Relaxed point defects in Ag2CuSbTe4 (I-42m)

Each is one defect in a periodic cell, named by the atoms that it adds and removes. Nearby atoms may have rearranged, and its site needn't be the most stable one. Unless it was free, the lattice is the bulk crystal's, which may come from another functional.

One interstitial Si atom (Ag16Cu8Sb8SiTe32), relaxed in r2SCAN+rVV10 with the lattice free:
65
Lattice="-12.1679 0.0001 0 0.0003 -12.4614 0 0 0 12.9392" pbc="T T T"
Sb -3.234 -9.09 0.173
Sb -2.831 -3.39 0.173
Sb -8.978 -9.473 0.252
Sb -9.255 -3.007 0.252
Te -1.328 -7.536 1.539
Te -4.737 -4.945 1.539
Te -10.895 -11.167 1.619
Te -7.36 -7.636 1.626
Te -10.872 -4.844 1.626
Te -7.337 -1.313 1.619
Te -4.976 -11.623 1.996
Te -1.088 -0.857 1.996
Ag -0.036 -9.341 3.181
Ag -6.028 -3.14 3.181
Ag -6.078 -9.377 3.284
Ag -9.116 -6.24 3.288
Ag -3.032 -6.24 3.276
Ag -12.155 -3.104 3.284
Ag -9.116 -0.009 3.312
Si -3.032 -0.009 3.392
Te -2.13 -10.455 4.66
Te -3.935 -2.026 4.66
Te -10.483 -8.057 4.892
Te -4.229 -8.146 4.877
Te -7.749 -4.423 4.892
Te -1.836 -4.334 4.877
Te -7.802 -10.718 4.985
Te -10.43 -1.762 4.985
Sb -0.049 -6.288 6.232
Sb -6.016 -6.193 6.232
Sb -12.087 -12.397 6.36
Sb -6.145 -0.084 6.36
Cu -9.125 -9.338 6.637
Cu -9.108 -3.142 6.637
Cu -3.194 -9.485 6.81
Cu -2.871 -2.996 6.81
Te -1.479 -8.001 7.987
Te -7.632 -7.74 7.971
Te -10.601 -4.74 7.971
Te -4.586 -4.479 7.987
Te -10.367 -10.994 8.127
Te -7.866 -1.486 8.127
Te -4.657 -10.982 8.194
Te -1.408 -1.498 8.194
Ag -3.032 -6.24 9.361
Ag -11.815 -9.25 9.599
Ag -6.417 -3.23 9.599
Ag -6.093 -9.185 9.713
Ag -9.116 -6.24 9.724
Ag -12.139 -3.295 9.713
Ag -3.032 -0.009 9.893
Ag -9.116 -0.009 10.17
Te -1.563 -10.534 11.288
Te -4.628 -7.459 11.259
Te -1.437 -5.021 11.259
Te -4.502 -1.947 11.288
Te -7.251 -10.966 11.489
Te -10.508 -7.823 11.496
Te -7.725 -4.657 11.496
Te -10.982 -1.514 11.489
Cu -0.242 -12.183 12.719
Cu -5.823 -0.297 12.719
Cu -12.06 -6.28 12.821
Cu -6.172 -6.2 12.821
Ag -3.032 -0.009 12.819
